Crystal record: Ca2Ni4B4ON (Cmmm)

Ca2Ni4B4ON was built from CaCo2B2N (I4/mmm; itself a constructed crystal) by replacing 50% of the N by O in an ordered pattern, then replacing Co by Ni.

The geometry is from r2SCAN (500 eV cutoff) under symmetry constraints. Values from the hybrid HSE06, PBEsol and the machine-learned potential PET-OMat-S follow a separate relaxation.

Computing times, on virtual CPUs of a shared AMD EPYC server
Method | k-points | One run
r2SCAN | 7×7×7 | 58 s on 1 CPU
PBEsol | 7×7×7 | 42 s on 1 CPU
r2SCAN (second run) | 7×7×7 | 34 s on 1 CPU
HSE06 | 7×7×7 | 44 s on 8 CPUs
PET-OMat-S | n/a | under 1 s on 1 CPU
PBEsol+DMFT (w2dynamics) | 8×8×8 | not given
One run is the wall time to compute the 12-atom cell from scratch, at fixed geometry with those k-points, plus any analysis of its bands, orbitals and charges, which differs between methods. DMFT's k-points and times are for primitive cells, which can have fewer atoms, and one run covers its bands and all the iterations of its loop.

The properties listed below are for a state with no moment on Ni. HSE06 tends to make a metal's bands too wide and its moments too large, so a GGA is often nearer to measurement. The density of states is a broadened average over interpolated bands, and can be 20% or more from the value at the Fermi level itself.

The crystal is orthorhombic, Cmmm (No. 65), with a = 4.902 Å, b = 10.423 Å, c = 4.900 Å. Its sites are B 4i (0, 0.3554, 0), 4j (0, 0.1361, 1/2); O 2b (0, 1/2, 0); N 2d (0, 0, 1/2); Ca 2a (0, 0, 0), 2c (0, 1/2, 1/2); Ni 8m (1/4, 1/4, 0.250).

Property | r2SCAN | HSE06 | PBEsol | PET-OMat-S
Formation energy (eV/atom) | −0.871 | −0.756 | −0.870 | n/a
Volume per atom (Å³) | 10.43 | 10.41 | 10.30 | 10.47
Bulk modulus (GPa) | n/a | n/a | 183 | 160
Density of states within 0.4 eV of E_F (states/eV per atom) | 0.36 | 0.26 | 0.39 | n/a
Shear modulus (GPa) | n/a | n/a | 88 | 83
Debye temperature from elasticity (K) | n/a | n/a | 627 | 609
Highest phonon at Γ (cm⁻¹) | 1237 | n/a | 1261 | 1257

It has no band gap in r2SCAN. It has none in HSE06 either. Dynamical mean-field theory (PBEsol+DMFT in w2dynamics; U = 8.9 eV and J = 0.93 eV on Ni d; a static U of 6 eV on N p and 8 eV on O p) describes the paramagnet at 600 K. Such results depend on U and J, and some true Mott insulators stay metals. The paramagnet is a Fermi liquid. It has a mass enhancement of 1.2 and no large unscreened d moment.

At 0 K, r2SCAN finds no imaginary vibration at the zone centre.